Relaxed structures from a DFT study of S substituting for Ni at the coincidence interface of Pnma NiSi(010) with Ta-terminated WC-type TaN(0001)

They can include metastable forms and reference structures, such as a clean host or a free molecule. Learned potentials proposed many of the starting structures, and made any amorphous part.

A periodic cell (Ni47SSi48), relaxed in r2SCAN:
96
Lattice="10.2221 0 0 0 10.034 0 0 0 11.1379" pbc="T T T"
Si 0.975 4.254 0.69
Si 0.976 7.487 0.69
Si 0.928 0.855 0.798
Si 6.086 0.854 0.752
Si 6.065 4.189 0.764
Si 6.065 7.553 0.763
Ni 2.556 2.527 1.319
Ni 7.691 2.541 1.33
Ni 2.584 5.871 1.327
Ni 7.664 5.872 1.341
Ni 2.556 9.218 1.319
Ni 7.691 9.201 1.329
Ni 0.024 2.642 1.935
Ni 0.025 9.099 1.935
Ni 5.113 2.505 2.019
Ni 0.012 5.871 2.014
Ni 5.112 5.871 2.019
Ni 5.113 9.238 2.019
Si 8.779 0.854 2.446
Si 3.469 0.855 2.629
Si 3.525 4.193 2.598
Si 8.633 4.206 2.607
Si 8.632 7.537 2.608
Si 3.524 7.551 2.597
Si 6.803 2.517 3.51
Si 1.723 2.591 3.492
Si 1.688 5.871 3.521
Si 6.791 5.87 3.523
Si 1.725 9.152 3.493
Si 6.804 9.223 3.51
Ni 5.191 0.854 4.119
Ni 0.096 4.189 4.123
Ni 5.207 4.186 4.114
Ni 0.097 7.554 4.123
Ni 5.206 7.556 4.114
S 9.883 0.852 4.545
Ni 2.63 0.855 4.804
Ni 7.675 0.853 4.803
Ni 2.665 4.236 4.806
Ni 7.729 4.201 4.796
Ni 2.666 7.506 4.806
Ni 7.729 7.539 4.796
Si 4.248 2.526 5.388
Si 4.277 5.871 5.38
Si 9.352 5.871 5.381
Si 4.249 9.216 5.389
Si 9.312 2.73 5.541
Si 9.311 9.011 5.54
Si 6.037 0.853 6.335
Si 0.988 4.225 6.321
Si 6.048 4.193 6.319
Si 0.989 7.518 6.32
Si 6.048 7.551 6.319
Si 1.112 0.854 6.6
Ni 2.577 2.572 6.908
Ni 2.587 5.871 6.897
Ni 7.661 5.871 6.899
Ni 2.577 9.172 6.908
Ni 7.631 2.537 6.956
Ni 7.631 9.205 6.956
Ni 5.113 2.522 7.602
Ni 0.006 2.568 7.627
Ni 0.003 5.872 7.576
Ni 5.122 5.872 7.583
Ni 0.006 9.171 7.627
Ni 5.113 9.22 7.602
Si 3.511 0.855 8.184
Si 8.622 0.853 8.188
Si 3.536 4.211 8.184
Si 8.597 4.226 8.203
Si 3.536 7.533 8.183
Si 8.596 7.516 8.204
Si 1.7 2.538 9.127
Si 6.79 2.522 9.138
Si 1.706 5.871 9.081
Si 6.786 5.87 9.11
Si 1.7 9.204 9.127
Si 6.79 9.219 9.138
Ni 0.089 0.854 9.697
Ni 5.195 0.855 9.7
Ni 0.092 4.231 9.656
Ni 5.203 4.197 9.701
Ni 0.092 7.512 9.656
Ni 5.203 7.545 9.7
Ni 2.624 0.854 10.388
Ni 7.775 0.854 10.392
Ni 2.668 4.213 10.361
Ni 7.742 4.204 10.382
Ni 2.668 7.53 10.36
Ni 7.741 7.536 10.381
Si 9.37 2.564 10.924
Si 9.338 5.871 10.949
Si 9.369 9.177 10.923
Si 4.247 2.522 10.962
Si 4.264 5.871 10.96
Si 4.247 9.22 10.961

A periodic cell (N57Ni71SSi72Ta76), relaxed in r2SCAN with the first 58 atoms held:
277
Lattice="5.1101 5.5699 0 -15.3303 11.1397 0 -0.7997 1.3897 23.2833" pbc="T T T"
Ni -5.706 10.782 0.133
Si 3.203 4.311 0.188
Ni 1.537 6.147 0.25
Si -11.714 9.911 0.244
Ni -13.407 11.469 0.21
Si -9.02 13.521 0.212
Ni -1.057 0.913 0.331
Si 0.641 2.353 0.281
Si -1.726 4.547 0.31
Si -9.802 7.371 0.289
Si -7.123 8.72 0.261
Ni -8.191 11.133 0.304
Ni -10.764 12.067 0.304
Ni -5.947 6.6 0.428
Ni -0.877 6.773 0.406
Si -4.217 8.342 0.368
Si -1.801 9.191 0.352
Ni -3.2 11.145 0.428
Ni -3.438 6.082 0.469
Si 0.846 8.458 0.471
N -1.903 2.437 19.924
N 2.139 5.364 19.903
N 0.242 7.666 19.917
N -12.416 11.509 19.925
N -9.488 11.824 19.906
N -6.497 12.125 19.926
N -14.309 13.854 19.919
N -11.359 14.149 19.904
N -8.415 14.457 19.9
N -10.294 16.795 19.917
N -3.801 4.75 19.964
N -0.84 5.051 19.951
N -5.695 7.109 19.98
N -2.747 7.384 19.996
N -10.554 9.184 19.959
N -7.588 9.476 19.951
N -4.634 9.766 19.971
N -1.7 10.045 20.001
N -3.565 12.411 19.983
Ta 1.862 7.042 21.324
Ta -7.904 11.197 21.326
Ta -9.766 13.466 21.331
Ta -0.34 1.745 21.382
Ta 0.819 4.392 21.363
Ta -4.139 6.348 21.449
Ta -1.116 6.737 21.421
Ta -5.986 8.781 21.414
Ta -0.087 9.301 21.376
Ta -4.951 11.445 21.409
Ta -12.706 13.131 21.354
Ta -6.839 13.784 21.362
Ta -11.604 15.769 21.408
Ta -8.736 16.132 21.385
Ta -2.147 4.115 21.474
Ta -7.13 6.185 21.466
Ta -8.928 8.512 21.467
Ta -3.072 9.076 21.471
Ta -10.824 10.837 21.452
Ni -10.809 14.22 1.748
Si -7.168 12.476 1.825
Si -12.511 12.708 1.831
Si -9.965 16.373 1.754
Ni -0.786 3.142 1.946
Ni 1.773 3.71 1.896
Si 0.136 5.334 1.924
Si -9.855 10.759 1.925
Ni -8.226 14.826 1.865
Si 2.613 7.208 1.953
Ni -10.778 8.623 1.973
Si -4.986 5.378 2.097
Si -7.472 6.971 2.117
Ni -5.766 8.62 2.122
Ni -3.262 3.891 2.151
Si -2.373 7.162 2.152
Ni -0.668 8.699 2.223
Ni -8.236 9.212 2.194
Si -4.861 10.802 2.188
Ni -3.204 9.311 2.256
Ni -0.777 0.935 3.46
Si 0.916 2.43 3.542
Si 3.476 4.309 3.455
Ni -13.509 11.394 3.512
Ni -10.918 12.101 3.5
Si -9.235 13.609 3.511
Ni 1.777 5.854 3.612
Si -11.801 9.902 3.579
Ni -8.367 11.421 3.643
Si -1.612 4.409 3.696
Ni -0.759 6.563 3.741
Si -9.306 8.001 3.736
Ni -3.335 5.886 3.803
Si -4.236 8.064 3.848
Si 0.932 8.059 3.767
Si -6.709 9.867 3.801
Ni -5.866 12.079 3.765
Ni -5.892 6.547 3.86
Si -1.618 9.943 3.858
Ni -3.329 11.404 3.854
Si -10.028 16.39 5.148
Ni -0.64 3.059 5.226
Ni 1.912 3.724 5.206
Si 2.784 7.12 5.247
Si -10.038 10.84 5.243
Si -12.549 12.674 5.168
Ni -10.885 14.207 5.165
Ni -8.339 14.883 5.23
Si 0.246 5.254 5.325
Ni -10.918 8.644 5.338
Si -7.493 12.706 5.323
Ni -3.212 3.753 5.382
Si -2.347 7.16 5.434
Ni -8.368 9.307 5.381
Si -4.919 5.266 5.481
Si -7.499 7.136 5.502
Ni -0.659 8.655 5.481
Ni -3.25 9.317 5.503
Si -4.96 10.815 5.482
Ni -5.807 8.644 5.553
Ni -0.732 0.955 6.826
Ni -13.531 11.431 6.849
Si 0.947 2.488 6.899
Si -1.549 4.339 6.936
Ni -11.011 12.109 6.908
Si -9.346 13.656 6.898
Si -11.835 15.425 6.891
Ni -3.276 5.826 7.043
Ni 1.859 5.848 6.952
Ni -0.679 6.539 7.035
Si -11.846 9.904 6.982
Ni -8.506 11.438 6.955
Si -9.402 8.028 7.052
Si 1 8.046 7.084
Ni -3.36 11.399 7.137
Ni -5.971 12.109 7.098
Ni -5.886 6.543 7.163
Si -4.187 8.056 7.214
Si -6.862 9.901 7.168
Si -1.648 9.923 7.168
Si -10.06 16.444 8.466
Ni -0.557 3.102 8.552
Ni 1.929 3.705 8.593
Si 2.936 7.044 8.593
Si -2.275 7.081 8.63
Si -10.063 10.899 8.622
Si -12.591 12.64 8.586
Si -7.682 12.748 8.637
Ni -10.889 14.203 8.6
Ni -8.37 14.956 8.556
Ni -3.072 3.739 8.668
Si 0.293 5.267 8.653
Ni -0.573 8.682 8.712
Ni -8.484 9.206 8.694
Si -4.982 10.892 8.749
Si -4.84 5.272 8.768
Si -7.539 7.109 8.828
Ni -11.057 8.648 8.808
Ni -5.86 8.643 8.808
Ni -3.227 9.32 8.877
Ni -13.703 11.492 10.219
Si -1.284 4.638 10.337
Ni 2.116 5.61 10.39
Ni -3.22 5.755 10.353
Ni -5.854 6.56 10.431
Ni -11.123 12.15 10.367
Si 0.804 2.595 10.456
Si -9.769 7.661 10.507
Si -12.079 9.961 10.529
Ni -6.499 11.971 10.512
Si -12.114 14.578 10.502
Si -9.547 14.744 10.511
Ni -1.789 2.45 10.629
Si 4.38 5.969 10.568
Si -4.215 7.981 10.581
Si -7.317 9.705 10.611
Si -1.427 10.005 10.618
Ni -3.191 11.51 10.58
Si -3.9 3.514 10.7
Ni -1.991 7.864 10.713
Ni -9.735 9.937 10.706
Si -8.831 12.17 10.65
S 0.301 6.883 10.775
Ni -5.042 9.988 10.753
Ta -12.716 13.154 12.634
Ta 0.731 4.372 12.676
Ta 1.824 7.011 12.714
Ta -3.048 9.152 12.747
Ta -13.761 10.505 12.711
Ta -9.728 13.467 12.741
Ta -6.691 13.796 12.664
Ta -11.647 15.812 12.726
Ta -0.336 1.73 12.757
Ta -2.249 4.098 12.758
Ta -7.005 6.119 12.788
Ta -4.078 6.433 12.76
Ta -1.146 6.649 12.769
Ta -8.806 8.505 12.774
Ta -5.945 8.752 12.766
Ta -0.118 9.366 12.822
Ta -10.785 10.903 12.773
Ta -7.817 11.159 12.783
Ta -4.888 11.479 12.771
N -1.927 2.413 14.188
N 1.032 2.728 14.156
N -3.825 4.765 14.235
N -0.851 5.036 14.213
N 2.103 5.347 14.166
N -8.621 6.83 14.235
N -5.67 7.111 14.244
N -2.746 7.412 14.204
N 0.207 7.681 14.211
N -10.493 9.181 14.183
N -7.522 9.472 14.236
N -4.623 9.774 14.218
N -12.409 11.503 14.172
N -9.424 11.811 14.22
N -6.464 12.126 14.205
N -11.349 14.143 14.158
N -8.343 14.446 14.175
N -10.258 16.78 14.183
N -1.674 10.059 14.252
Ta -0.319 1.736 15.612
Ta -2.207 4.076 15.637
Ta 0.754 4.373 15.597
Ta -1.134 6.714 15.644
Ta 1.829 7.01 15.614
Ta -8.909 8.493 15.645
Ta -10.799 10.834 15.624
Ta -7.831 11.135 15.638
Ta -4.878 11.426 15.649
Ta -12.69 13.172 15.585
Ta -9.724 13.473 15.61
Ta -6.757 13.774 15.605
Ta -11.616 15.808 15.602
Ta -8.652 16.107 15.603
Ta -7.04 6.144 15.672
Ta -4.083 6.428 15.657
Ta -5.956 8.783 15.657
Ta -3.012 9.069 15.655
Ta -0.057 9.355 15.664
N 2.105 5.35 17.044
N -12.418 11.516 17.047
N -14.3 13.86 17.042
N -11.346 14.151 17.037
N -8.379 14.453 17.046
N -10.267 16.787 17.047
N -1.929 2.424 17.061
N -3.814 4.764 17.097
N -0.856 5.057 17.074
N -5.692 7.115 17.11
N -2.741 7.405 17.102
N 0.218 7.694 17.078
N -10.532 9.178 17.069
N -7.57 9.468 17.088
N -4.613 9.758 17.1
N -1.667 10.044 17.112
N -9.458 11.812 17.061
N -6.492 12.115 17.071
N -3.537 12.403 17.102
Ta -0.321 1.744 18.494
Ta -2.201 4.083 18.532
Ta 0.759 4.377 18.496
Ta -1.132 6.716 18.531
Ta 1.837 7.015 18.49
Ta -8.929 8.496 18.541
Ta -5.971 8.779 18.543
Ta -0.055 9.354 18.534
Ta -10.817 10.833 18.516
Ta -7.854 11.132 18.503
Ta -4.895 11.425 18.535
Ta -12.698 13.176 18.483
Ta -9.743 13.475 18.48
Ta -6.779 13.775 18.504
Ta -11.621 15.814 18.49
Ta -8.663 16.11 18.494
Ta -7.05 6.139 18.562
Ta -4.089 6.424 18.555
Ta -3.014 9.065 18.561

A periodic cell (N57Ni71SSi72Ta76), relaxed in r2SCAN with the first 58 atoms held:
277
Lattice="5.1101 5.5699 0 -15.3303 11.1397 0 -0.7997 1.3897 23.2833" pbc="T T T"
Ni -5.706 10.782 0.133
Si 3.203 4.311 0.188
Ni 1.537 6.147 0.25
Si -11.714 9.911 0.244
Ni -13.407 11.469 0.21
Si -9.02 13.521 0.212
Ni -1.057 0.913 0.331
Si 0.641 2.353 0.281
Si -1.726 4.547 0.31
Si -9.802 7.371 0.289
Si -7.123 8.72 0.261
Ni -8.191 11.133 0.304
Ni -10.764 12.067 0.304
Ni -5.947 6.6 0.428
Ni -0.877 6.773 0.406
Si -4.217 8.342 0.368
Si -1.801 9.191 0.352
Ni -3.2 11.145 0.428
Ni -3.438 6.082 0.469
Si 0.846 8.458 0.471
N -1.903 2.437 19.924
N 2.139 5.364 19.903
N 0.242 7.666 19.917
N -12.416 11.509 19.925
N -9.488 11.824 19.906
N -6.497 12.125 19.926
N -14.309 13.854 19.919
N -11.359 14.149 19.904
N -8.415 14.457 19.9
N -10.294 16.795 19.917
N -3.801 4.75 19.964
N -0.84 5.051 19.951
N -5.695 7.109 19.98
N -2.747 7.384 19.996
N -10.554 9.184 19.959
N -7.588 9.476 19.951
N -4.634 9.766 19.971
N -1.7 10.045 20.001
N -3.565 12.411 19.983
Ta 1.862 7.042 21.324
Ta -7.904 11.197 21.326
Ta -9.766 13.466 21.331
Ta -0.34 1.745 21.382
Ta 0.819 4.392 21.363
Ta -4.139 6.348 21.449
Ta -1.116 6.737 21.421
Ta -5.986 8.781 21.414
Ta -0.087 9.301 21.376
Ta -4.951 11.445 21.409
Ta -12.706 13.131 21.354
Ta -6.839 13.784 21.362
Ta -11.604 15.769 21.408
Ta -8.736 16.132 21.385
Ta -2.147 4.115 21.474
Ta -7.13 6.185 21.466
Ta -8.928 8.512 21.467
Ta -3.072 9.076 21.471
Ta -10.824 10.837 21.452
Ni -10.795 14.226 1.742
Si -7.127 12.461 1.806
Si -12.499 12.72 1.82
Si -9.953 16.377 1.754
Ni 1.782 3.721 1.89
Si 0.145 5.351 1.936
Si 2.626 7.226 1.945
Si -9.838 10.751 1.914
Ni -8.212 14.827 1.856
Ni -0.77 3.155 1.952
Ni -10.759 8.621 1.968
Ni -3.245 3.903 2.139
Si -4.979 5.384 2.1
Si -7.453 6.96 2.122
Ni -5.748 8.605 2.124
Si -2.344 7.161 2.155
Ni -0.648 8.704 2.227
Ni -8.216 9.207 2.197
Si -4.841 10.79 2.182
Ni -3.183 9.307 2.253
Si 3.494 4.324 3.446
Ni -0.752 0.95 3.459
Si 0.942 2.447 3.547
Ni -13.479 11.404 3.494
Ni -10.892 12.1 3.481
Si -9.205 13.598 3.49
Ni 1.808 5.88 3.605
Si -11.774 9.905 3.566
Ni -8.337 11.413 3.625
Si -1.587 4.426 3.698
Si -9.28 7.984 3.728
Ni -3.311 5.893 3.791
Ni -0.722 6.582 3.768
Si 0.972 8.089 3.782
Si -6.681 9.856 3.802
Ni -5.838 12.065 3.76
Ni -5.868 6.547 3.874
Si -4.207 8.066 3.853
Si -1.593 9.945 3.862
Ni -3.307 11.39 3.858
Si -12.509 12.687 5.145
Ni -10.846 14.211 5.14
Si -9.983 16.383 5.111
Ni -0.593 3.097 5.233
Ni 1.957 3.744 5.214
Si -9.999 10.827 5.217
Ni -8.3 14.877 5.197
Si 0.321 5.286 5.337
Si 2.831 7.147 5.253
Ni -10.884 8.634 5.322
Si -7.461 12.7 5.303
Ni -3.153 3.784 5.409
Si -2.335 7.167 5.431
Ni -8.337 9.289 5.369
Si -4.879 5.267 5.492
Si -7.468 7.112 5.513
Ni -0.622 8.67 5.473
Ni -3.217 9.31 5.522
Si -4.929 10.801 5.481
Ni -5.781 8.629 5.555
Ni -0.637 0.976 6.768
Ni -13.48 11.435 6.802
Si 0.986 2.519 6.917
Ni -8.47 11.43 6.931
Ni -10.962 12.105 6.877
Si -9.301 13.651 6.866
Si -11.778 15.443 6.873
Si -1.463 4.399 6.969
Ni 1.974 5.922 7.021
Ni -0.652 6.599 6.968
Si -9.365 8.006 7.037
Si -11.811 9.905 6.95
Ni -3.238 5.843 7.082
Si 1.065 8.088 7.104
Ni -3.323 11.369 7.149
Ni -5.939 12.094 7.085
Ni -5.851 6.516 7.18
Si -4.164 8.044 7.223
Si -6.833 9.892 7.159
Si -1.601 9.875 7.213
Si -10.013 16.463 8.438
Si -12.528 12.632 8.535
Ni -8.325 14.949 8.519
Ni -0.414 3.312 8.648
Ni 2.041 3.696 8.558
Si 0.411 5.414 8.589
Si 3.149 7.167 8.573
Si -10.027 10.87 8.583
Si -7.651 12.74 8.617
Ni -10.813 14.228 8.563
Ni -2.983 3.791 8.69
Si -2.228 7.074 8.679
Ni -8.452 9.194 8.681
Si -4.828 5.226 8.785
Si -7.52 7.095 8.826
Ni -11.01 8.629 8.759
Ni -5.844 8.632 8.805
Ni -0.484 8.59 8.789
Si -4.961 10.882 8.754
Ni -3.217 9.293 8.893
Ni -13.622 11.471 10.177
Ni -11.075 12.077 10.343
Si 0.938 2.544 10.446
Ni -3.28 5.689 10.413
Ni -5.867 6.537 10.433
Si -1.208 4.866 10.478
Si 4.465 6.068 10.521
Ni 0.175 6.719 10.516
Si -9.755 7.663 10.496
Si -12.031 9.902 10.507
Ni -6.471 11.958 10.502
Si -11.83 14.283 10.548
Si -9.401 14.779 10.5
Ni -1.633 2.615 10.642
Si -4.232 7.959 10.587
Si -7.31 9.697 10.612
Si -1.456 9.99 10.616
Ni -3.203 11.495 10.566
Si -8.782 12.17 10.637
Si -3.921 3.264 10.662
Ni -9.699 9.937 10.691
Ni -2.018 7.841 10.755
Ni -5.047 9.973 10.76
S 1.868 5.381 10.984
Ta -12.744 13.149 12.649
Ta 0.62 4.345 12.725
Ta 1.773 7.04 12.735
Ta -13.776 10.521 12.716
Ta -9.76 13.479 12.703
Ta -6.71 13.791 12.653
Ta -11.662 15.827 12.694
Ta -0.36 1.732 12.774
Ta -2.306 4.096 12.765
Ta -7.031 6.112 12.787
Ta -4.112 6.433 12.779
Ta -1.21 6.655 12.796
Ta -8.819 8.507 12.774
Ta -5.965 8.75 12.771
Ta -3.072 9.152 12.752
Ta -0.128 9.326 12.777
Ta -10.8 10.89 12.764
Ta -7.834 11.158 12.784
Ta -4.903 11.48 12.769
N -11.37 14.15 14.142
N -1.958 2.409 14.207
N 1.007 2.716 14.191
N -3.865 4.764 14.239
N -0.904 5.044 14.23
N 2.067 5.346 14.163
N -8.639 6.831 14.236
N -5.692 7.107 14.247
N -2.775 7.418 14.221
N 0.18 7.669 14.218
N -10.511 9.183 14.177
N -7.539 9.472 14.237
N -4.644 9.774 14.22
N -1.698 10.051 14.244
N -12.423 11.504 14.179
N -9.442 11.815 14.207
N -6.478 12.124 14.204
N -8.366 14.447 14.158
N -10.281 16.776 14.181
Ta -0.34 1.732 15.621
Ta -2.234 4.072 15.647
Ta 0.733 4.37 15.613
Ta 1.806 7.006 15.62
Ta -8.925 8.494 15.645
Ta -10.814 10.836 15.619
Ta -7.847 11.138 15.636
Ta -4.894 11.428 15.649
Ta -12.707 13.172 15.589
Ta -9.74 13.474 15.598
Ta -6.773 13.775 15.6
Ta -11.636 15.806 15.594
Ta -8.668 16.106 15.602
Ta -7.056 6.143 15.671
Ta -4.106 6.427 15.664
Ta -1.158 6.714 15.653
Ta -5.974 8.784 15.659
Ta -3.03 9.07 15.659
Ta -0.078 9.352 15.656
N 2.093 5.347 17.046
N -12.428 11.515 17.047
N -14.312 13.857 17.049
N -11.356 14.151 17.033
N -8.391 14.452 17.041
N -10.279 16.784 17.047
N -1.943 2.421 17.067
N -3.831 4.762 17.098
N -0.872 5.055 17.081
N -5.706 7.115 17.111
N -2.758 7.406 17.107
N 0.201 7.695 17.083
N -10.544 9.179 17.066
N -7.582 9.469 17.087
N -4.626 9.759 17.101
N -1.679 10.044 17.111
N -9.469 11.813 17.055
N -6.504 12.117 17.068
N -3.549 12.404 17.102
Ta -0.328 1.742 18.497
Ta -2.21 4.082 18.536
Ta 0.751 4.376 18.5
Ta -1.14 6.716 18.535
Ta 1.828 7.014 18.492
Ta -8.935 8.497 18.541
Ta -5.979 8.78 18.544
Ta -0.063 9.354 18.535
Ta -10.823 10.834 18.515
Ta -7.861 11.133 18.501
Ta -4.901 11.425 18.535
Ta -12.704 13.175 18.483
Ta -9.749 13.475 18.476
Ta -6.784 13.776 18.502
Ta -11.627 15.812 18.489
Ta -8.669 16.109 18.493
Ta -7.057 6.139 18.562
Ta -4.097 6.424 18.557
Ta -3.022 9.065 18.562

A periodic cell (N57Ni71SSi72Ta76), relaxed in r2SCAN with the first 58 atoms held:
277
Lattice="5.1101 5.5699 0 -15.3303 11.1397 0 -0.7997 1.3897 23.2833" pbc="T T T"
Ni -5.706 10.782 0.133
Si 3.203 4.311 0.188
Ni 1.537 6.147 0.25
Si -11.714 9.911 0.244
Ni -13.407 11.469 0.21
Si -9.02 13.521 0.212
Ni -1.057 0.913 0.331
Si 0.641 2.353 0.281
Si -1.726 4.547 0.31
Si -9.802 7.371 0.289
Si -7.123 8.72 0.261
Ni -8.191 11.133 0.304
Ni -10.764 12.067 0.304
Ni -5.947 6.6 0.428
Ni -0.877 6.773 0.406
Si -4.217 8.342 0.368
Si -1.801 9.191 0.352
Ni -3.2 11.145 0.428
Ni -3.438 6.082 0.469
Si 0.846 8.458 0.471
N -1.903 2.437 19.924
N 2.139 5.364 19.903
N 0.242 7.666 19.917
N -12.416 11.509 19.925
N -9.488 11.824 19.906
N -6.497 12.125 19.926
N -14.309 13.854 19.919
N -11.359 14.149 19.904
N -8.415 14.457 19.9
N -10.294 16.795 19.917
N -3.801 4.75 19.964
N -0.84 5.051 19.951
N -5.695 7.109 19.98
N -2.747 7.384 19.996
N -10.554 9.184 19.959
N -7.588 9.476 19.951
N -4.634 9.766 19.971
N -1.7 10.045 20.001
N -3.565 12.411 19.983
Ta 1.862 7.042 21.324
Ta -7.904 11.197 21.326
Ta -9.766 13.466 21.331
Ta -0.34 1.745 21.382
Ta 0.819 4.392 21.363
Ta -4.139 6.348 21.449
Ta -1.116 6.737 21.421
Ta -5.986 8.781 21.414
Ta -0.087 9.301 21.376
Ta -4.951 11.445 21.409
Ta -12.706 13.131 21.354
Ta -6.839 13.784 21.362
Ta -11.604 15.769 21.408
Ta -8.736 16.132 21.385
Ta -2.147 4.115 21.474
Ta -7.13 6.185 21.466
Ta -8.928 8.512 21.467
Ta -3.072 9.076 21.471
Ta -10.824 10.837 21.452
Ni -10.795 14.226 1.742
Si -7.126 12.473 1.809
Si -12.501 12.721 1.819
Si -9.951 16.377 1.75
Ni -0.768 3.149 1.944
Ni 1.784 3.722 1.892
Si 0.148 5.345 1.929
Si 2.626 7.217 1.948
Si -9.827 10.765 1.924
Ni -8.208 14.833 1.858
Ni -10.746 8.631 1.972
Ni -3.233 3.898 2.138
Si -4.96 5.376 2.09
Si -7.437 6.98 2.126
Ni -5.728 8.629 2.123
Si -2.343 7.162 2.151
Ni -0.639 8.701 2.217
Ni -8.192 9.235 2.2
Si -4.814 10.814 2.183
Ni -3.167 9.318 2.26
Ni -0.751 0.949 3.447
Si 0.937 2.453 3.548
Si 3.498 4.319 3.452
Ni -13.481 11.415 3.499
Ni -10.887 12.119 3.482
Si -9.199 13.614 3.497
Ni 1.808 5.871 3.616
Si -11.762 9.926 3.562
Ni -8.317 11.437 3.642
Si -1.576 4.413 3.699
Ni -0.716 6.574 3.748
Si -9.254 8.016 3.729
Ni -3.286 5.888 3.801
Si -4.17 8.065 3.848
Si 0.977 8.084 3.775
Si -6.65 9.89 3.8
Ni -5.811 12.096 3.756
Ni -5.824 6.55 3.855
Si -1.556 9.946 3.859
Ni -3.267 11.413 3.871
Si -12.516 12.707 5.144
Si -9.998 16.405 5.128
Ni -0.599 3.087 5.247
Ni 1.948 3.742 5.22
Si 2.84 7.137 5.24
Si -9.98 10.87 5.223
Ni -10.837 14.225 5.156
Ni -8.292 14.91 5.188
Si 0.289 5.277 5.339
Ni -10.86 8.664 5.322
Si -7.431 12.73 5.312
Ni -3.138 3.767 5.416
Si -2.286 7.152 5.45
Ni -8.303 9.334 5.372
Si -4.835 5.263 5.485
Si -7.391 7.173 5.463
Ni -5.716 8.663 5.548
Ni -0.586 8.651 5.475
Ni -3.166 9.312 5.494
Si -4.891 10.834 5.478
Ni -0.68 0.969 6.822
Ni -13.502 11.458 6.811
Si 0.959 2.522 6.933
Ni 1.937 5.865 6.936
Si -11.813 9.979 6.899
Ni -8.433 11.468 6.945
Ni -10.959 12.177 6.859
Si -9.263 13.687 6.881
Si -11.774 15.425 6.893
Si -1.46 4.375 6.992
Ni -0.605 6.556 7.049
Si -9.297 8.02 7.003
Ni -3.204 11.386 7.028
Ni -3.196 5.847 7.111
Si 1.077 8.065 7.116
Si -6.738 9.976 7.124
Ni -5.888 12.137 7.13
Ni -5.774 6.529 7.16
Si -4.083 8.046 7.209
Si -1.526 9.874 7.192
Si -10.008 16.436 8.443
Si -10.06 10.924 8.532
Si -12.56 12.651 8.543
Ni -8.275 14.976 8.549
Ni 2.01 3.712 8.576
Si 3.014 7.072 8.604
Ni -10.927 8.725 8.627
Ni -8.371 9.309 8.572
Si -7.606 12.809 8.638
Ni -10.812 14.191 8.614
Ni -0.479 3.247 8.669
Ni -2.996 3.763 8.709
Si 0.508 5.397 8.741
Si -7.448 7.112 8.73
Si -4.73 10.888 8.657
Si -4.788 5.257 8.825
Si -2.147 7.02 8.752
Ni -0.475 8.621 8.816
Ni -5.771 8.678 8.756
Ni -3.126 9.279 8.871
Si -9.471 7.804 10.138
Ni -13.657 11.45 10.164
Ni 2.277 5.612 10.418
Ni -3.196 5.677 10.427
Ni -5.883 6.61 10.423
Ni -11.215 12.149 10.373
Si 0.868 2.557 10.476
Si -1.136 4.711 10.511
Si -12.006 9.889 10.512
Ni -3.23 11.493 10.48
Si -12.064 14.564 10.51
Si -9.436 14.743 10.495
Ni -1.749 2.464 10.648
Si 4.499 5.994 10.602
Ni 0.094 6.69 10.572
Si -4.259 8.052 10.594
Si -7.384 9.195 10.649
Ni -9.648 10.038 10.581
Si -1.448 10.036 10.629
Si -8.976 12.208 10.585
Si 1.148 8.782 10.669
Ni -5.225 10.08 10.696
Ni -2.054 7.888 10.788
S -6.48 12.075 11.048
Ta -12.751 13.168 12.642
Ta 0.705 4.403 12.651
Ta 1.777 6.993 12.7
Ta -8.873 8.47 12.737
Ta -13.826 10.532 12.694
Ta -9.8 13.471 12.71
Ta -6.784 13.823 12.741
Ta -11.673 15.833 12.746
Ta -0.369 1.765 12.796
Ta -2.32 4.087 12.76
Ta -7.049 6.11 12.785
Ta -4.12 6.44 12.762
Ta -1.205 6.638 12.776
Ta -5.987 8.732 12.785
Ta -3.074 9.163 12.765
Ta -0.136 9.331 12.783
Ta -10.846 10.85 12.755
Ta -7.911 11.114 12.765
Ta -4.908 11.444 12.822
N -1.963 2.412 14.192
N 1.003 2.73 14.176
N -3.869 4.766 14.23
N -0.893 5.035 14.203
N 2.069 5.356 14.162
N -2.78 7.415 14.212
N 0.175 7.667 14.197
N -10.543 9.172 14.202
N -7.581 9.448 14.223
N -4.651 9.762 14.245
N -1.703 10.05 14.248
N -12.451 11.509 14.167
N -9.466 11.809 14.193
N -6.512 12.103 14.219
N -11.392 14.148 14.165
N -8.396 14.45 14.172
N -10.292 16.79 14.193
N -8.649 6.817 14.251
N -5.701 7.098 14.251
Ta -0.344 1.739 15.622
Ta -2.234 4.075 15.635
Ta 0.73 4.374 15.594
Ta -1.16 6.713 15.64
Ta 1.802 7.011 15.609
Ta -8.942 8.485 15.645
Ta -10.829 10.833 15.62
Ta -7.866 11.126 15.632
Ta -12.718 13.173 15.591
Ta -9.755 13.472 15.602
Ta -6.791 13.767 15.621
Ta -11.642 15.808 15.608
Ta -8.681 16.108 15.604
Ta -7.066 6.138 15.675
Ta -4.112 6.425 15.659
Ta -5.987 8.775 15.663
Ta -3.039 9.066 15.663
Ta -0.082 9.352 15.651
Ta -4.91 11.418 15.666
N 2.085 5.351 17.043
N -12.438 11.515 17.047
N -14.317 13.862 17.046
N -11.364 14.151 17.038
N -8.403 14.451 17.047
N -1.948 2.425 17.061
N -3.834 4.762 17.094
N -0.873 5.055 17.072
N -5.711 7.111 17.112
N -2.76 7.402 17.104
N 0.199 7.695 17.076
N -10.553 9.175 17.071
N -7.594 9.462 17.087
N -4.634 9.752 17.107
N -1.683 10.041 17.112
N -9.481 11.81 17.056
N -6.518 12.109 17.074
N -3.556 12.399 17.106
N -10.284 16.787 17.051
Ta -0.331 1.744 18.497
Ta -2.211 4.083 18.532
Ta 0.748 4.378 18.497
Ta -1.141 6.715 18.53
Ta 1.826 7.015 18.489
Ta -8.94 8.494 18.542
Ta -5.983 8.777 18.546
Ta -0.065 9.353 18.532
Ta -10.828 10.832 18.515
Ta -7.868 11.129 18.502
Ta -4.906 11.422 18.539
Ta -12.708 13.176 18.485
Ta -9.754 13.474 18.479
Ta -6.79 13.774 18.507
Ta -11.631 15.814 18.492
Ta -8.673 16.11 18.495
Ta -7.06 6.137 18.564
Ta -4.099 6.422 18.555
Ta -3.024 9.063 18.563
